Relaxed structures from a DFT study of these cases:
- P in place of one N atom in the top plane of the TiN(100) surface
- P in place of one N atom 2.1 Å below the TiN(100) surface
- P in place of one N atom 4.3 Å below the TiN(100) surface

They can include metastable forms, forms that only their symmetry keeps from distorting, and reference structures, such as a clean host or a free molecule. Many lattices were held, and may come from another functional. Learned potentials proposed many of the starting structures, and made any amorphous part.

A slab (47 N, 1 P and 48 Ti atoms), relaxed in rev-vdW-DF2 with the first 32 atoms held:
96
Lattice="8.4645 0 0 0 8.4645 0 0 0 24.1" pbc="T T F"
N 0 0 5.5
Ti 2.116 0 5.5
N 4.232 0 5.5
Ti 6.348 0 5.5
Ti 0 2.116 5.5
N 2.116 2.116 5.5
Ti 4.232 2.116 5.5
N 6.348 2.116 5.5
N 0 4.232 5.5
Ti 2.116 4.232 5.5
N 4.232 4.232 5.5
Ti 6.348 4.232 5.5
Ti 0 6.348 5.5
N 2.116 6.348 5.5
Ti 4.232 6.348 5.5
N 6.348 6.348 5.5
Ti 0 0 7.616
N 2.116 0 7.616
Ti 4.232 0 7.616
N 6.348 0 7.616
N 0 2.116 7.616
Ti 2.116 2.116 7.616
N 4.232 2.116 7.616
Ti 6.348 2.116 7.616
Ti 0 4.232 7.616
N 2.116 4.232 7.616
Ti 4.232 4.232 7.616
N 6.348 4.232 7.616
N 0 6.348 7.616
Ti 2.116 6.348 7.616
N 4.232 6.348 7.616
Ti 6.348 6.348 7.616
N 0 0 9.736
N 4.232 0 9.736
Ti 0 2.116 9.718
N 2.116 2.116 9.736
Ti 4.232 2.116 9.719
N 6.349 2.116 9.736
N 0 4.232 9.736
Ti 2.115 4.234 9.725
N 4.232 4.233 9.736
Ti 6.35 4.234 9.725
Ti 0 6.348 9.74
N 2.117 6.349 9.736
Ti 4.232 6.349 9.718
N 6.348 6.348 9.736
Ti 2.115 8.463 9.725
Ti 6.35 8.463 9.725
N 2.117 0.001 11.813
N 6.348 0.001 11.813
N 0 2.116 11.811
N 4.232 2.116 11.8
N 2.117 4.232 11.813
N 6.348 4.232 11.813
N 0 6.349 11.833
N 4.233 6.349 11.811
Ti 0 0.005 11.871
Ti 4.233 0.009 11.857
Ti 2.126 2.116 11.857
Ti 6.339 2.116 11.857
Ti 0 4.228 11.871
Ti 4.233 4.223 11.857
Ti 2.121 6.349 11.871
Ti 6.344 6.349 11.871
Ti 0 2.116 13.902
Ti 4.233 2.116 13.884
Ti 2.09 4.259 13.915
Ti 6.376 4.259 13.915
Ti 0 6.349 13.877
Ti 4.233 6.349 13.902
Ti 2.089 8.438 13.915
Ti 6.376 8.438 13.915
N 0 0 13.993
N 4.233 0.005 13.955
N 2.121 2.116 13.955
N 6.344 2.116 13.955
N 0 4.233 13.993
N 4.233 4.228 13.955
N 2.116 6.348 13.993
N 6.349 6.349 13.993
Ti 4.233 0.033 15.924
Ti 2.15 2.116 15.924
Ti 6.315 2.116 15.924
Ti 4.233 4.199 15.924
Ti 0 0.108 15.992
Ti 0 4.125 15.992
Ti 2.224 6.348 15.992
Ti 6.241 6.349 15.992
N 2.138 0.022 16.07
N 6.327 0.022 16.07
N 0 2.116 16.143
N 4.233 2.116 16.102
N 2.138 4.211 16.07
N 6.327 4.211 16.07
N 4.233 6.349 16.143
P 0 6.349 17.125

A slab (47 N, 1 P and 48 Ti atoms), relaxed in rev-vdW-DF2 with the first 32 atoms held:
96
Lattice="8.4645 0 0 0 8.4645 0 0 0 24.1" pbc="T T F"
N 0 0 5.5
Ti 2.116 0 5.5
N 4.232 0 5.5
Ti 6.348 0 5.5
Ti 0 2.116 5.5
N 2.116 2.116 5.5
Ti 4.232 2.116 5.5
N 6.348 2.116 5.5
N 0 4.232 5.5
Ti 2.116 4.232 5.5
N 4.232 4.232 5.5
Ti 6.348 4.232 5.5
Ti 0 6.348 5.5
N 2.116 6.348 5.5
Ti 4.232 6.348 5.5
N 6.348 6.348 5.5
Ti 0 0 7.616
N 2.116 0 7.616
Ti 4.232 0 7.616
N 6.348 0 7.616
N 0 2.116 7.616
Ti 2.116 2.116 7.616
N 4.232 2.116 7.616
Ti 6.348 2.116 7.616
Ti 0 4.232 7.616
N 2.116 4.232 7.616
Ti 4.232 4.232 7.616
N 6.348 4.232 7.616
N 0 6.348 7.616
Ti 2.116 6.348 7.616
N 4.232 6.348 7.616
Ti 6.348 6.348 7.616
N 0 0 9.74
Ti 2.116 0.004 9.72
N 4.232 0 9.74
Ti 6.348 0.007 9.72
N 2.116 2.116 9.737
Ti 4.239 2.116 9.72
N 6.348 2.116 9.74
Ti 8.457 2.116 9.72
N 0 4.232 9.74
Ti 2.116 4.227 9.72
N 4.232 4.232 9.74
Ti 6.348 4.225 9.72
N 2.116 6.348 9.703
Ti 4.237 6.348 9.72
N 6.348 6.348 9.737
Ti 8.46 6.348 9.72
Ti 2.116 6.348 11.738
N 2.115 0.01 11.819
N 6.348 0.002 11.82
N 4.234 2.116 11.82
N 8.461 2.116 11.82
N 2.116 4.222 11.819
N 6.348 4.229 11.82
N 4.242 6.348 11.819
N 8.454 6.348 11.819
Ti 4.235 0.003 11.87
Ti 8.461 0.003 11.87
Ti 2.115 2.116 11.856
Ti 6.348 2.116 11.868
Ti 4.235 4.229 11.87
Ti 8.461 4.229 11.87
Ti 6.348 6.348 11.856
Ti 2.115 0.15 13.921
Ti 0.007 2.115 13.93
Ti 4.223 2.115 13.93
Ti 2.115 4.081 13.921
Ti 6.347 4.239 13.93
Ti 4.382 6.348 13.921
Ti 8.313 6.348 13.921
Ti 6.347 8.456 13.93
N 4.241 0.009 13.994
N 8.454 0.009 13.994
N 2.115 2.115 13.993
N 6.347 2.116 13.984
N 4.241 4.222 13.994
N 8.454 4.222 13.994
N 6.348 6.348 13.993
P 2.115 6.348 14.089
Ti 4.231 0 15.979
Ti 8.463 0 15.979
Ti 2.115 2.116 15.993
Ti 6.347 2.116 15.96
Ti 4.232 4.231 15.979
Ti 8.462 4.231 15.979
Ti 6.347 6.348 15.993
N 6.347 0.011 16.132
N 4.242 2.115 16.132
N 8.452 2.115 16.132
N 6.347 4.22 16.132
N 2.115 0.019 16.216
N 2.115 4.212 16.216
N 4.251 6.348 16.216
N 8.444 6.348 16.216
Ti 2.114 6.348 16.304

A slab (47 N, 1 P and 48 Ti atoms), relaxed in rev-vdW-DF2 with the first 32 atoms held:
96
Lattice="8.4645 0 0 0 8.4645 0 0 0 24.1" pbc="T T F"
N 0 0 5.5
Ti 2.116 0 5.5
N 4.232 0 5.5
Ti 6.348 0 5.5
Ti 0 2.116 5.5
N 2.116 2.116 5.5
Ti 4.232 2.116 5.5
N 6.348 2.116 5.5
N 0 4.232 5.5
Ti 2.116 4.232 5.5
N 4.232 4.232 5.5
Ti 6.348 4.232 5.5
Ti 0 6.348 5.5
N 2.116 6.348 5.5
Ti 4.232 6.348 5.5
N 6.348 6.348 5.5
Ti 0 0 7.616
N 2.116 0 7.616
Ti 4.232 0 7.616
N 6.348 0 7.616
N 0 2.116 7.616
Ti 2.116 2.116 7.616
N 4.232 2.116 7.616
Ti 6.348 2.116 7.616
Ti 0 4.232 7.616
N 2.116 4.232 7.616
Ti 4.232 4.232 7.616
N 6.348 4.232 7.616
N 0 6.348 7.616
Ti 2.116 6.348 7.616
N 4.232 6.348 7.616
Ti 6.348 6.348 7.616
Ti 4.232 2.116 9.596
Ti 0 2.116 9.711
N 2.103 2.116 9.741
N 6.362 2.116 9.74
Ti 2.111 4.237 9.736
N 4.232 4.246 9.741
Ti 6.353 4.237 9.735
Ti 0 6.349 9.731
Ti 4.232 6.348 9.711
Ti 2.111 8.46 9.735
N 4.232 8.451 9.741
Ti 6.353 8.46 9.736
N 0 -0.001 9.755
N 0 4.233 9.755
N 2.116 6.348 9.755
N 6.349 6.348 9.755
N 0 2.116 11.836
N 0 6.348 11.844
N 4.232 6.348 11.836
Ti 1.965 2.116 11.92
P 4.232 2.116 11.872
Ti 6.5 2.116 11.92
Ti 0 4.243 11.9
N 2.103 4.245 11.855
N 6.362 4.246 11.855
Ti 4.233 4.384 11.92
Ti 2.106 6.348 11.9
Ti 6.359 6.348 11.9
Ti 4.232 8.313 11.92
Ti 0 8.454 11.9
N 2.102 8.451 11.855
N 6.362 8.451 11.855
Ti 2.119 0.003 13.969
Ti 6.346 0.003 13.969
Ti 0 2.116 13.988
N 2.101 2.116 14.047
N 6.364 2.116 14.047
N 0 4.235 14.016
Ti 2.119 4.229 13.969
N 4.232 4.247 14.047
Ti 6.346 4.229 13.969
Ti 0 6.348 13.957
N 2.113 6.348 14.016
Ti 4.232 6.348 13.988
N 6.351 6.348 14.016
N 4.232 8.449 14.047
N 0 8.461 14.016
Ti 4.232 2.116 14.144
Ti 2.105 2.116 16.029
Ti 6.36 2.116 16.029
Ti 0 4.248 15.993
Ti 4.232 4.244 16.029
Ti 2.101 6.348 15.993
Ti 6.364 6.348 15.993
Ti 0 8.449 15.993
Ti 4.232 8.453 16.029
N 0 2.116 16.175
N 2.11 4.238 16.171
N 6.354 4.238 16.172
N 0 6.348 16.163
N 4.232 6.348 16.175
N 2.111 8.459 16.172
N 6.354 8.459 16.171
N 4.232 2.116 16.271
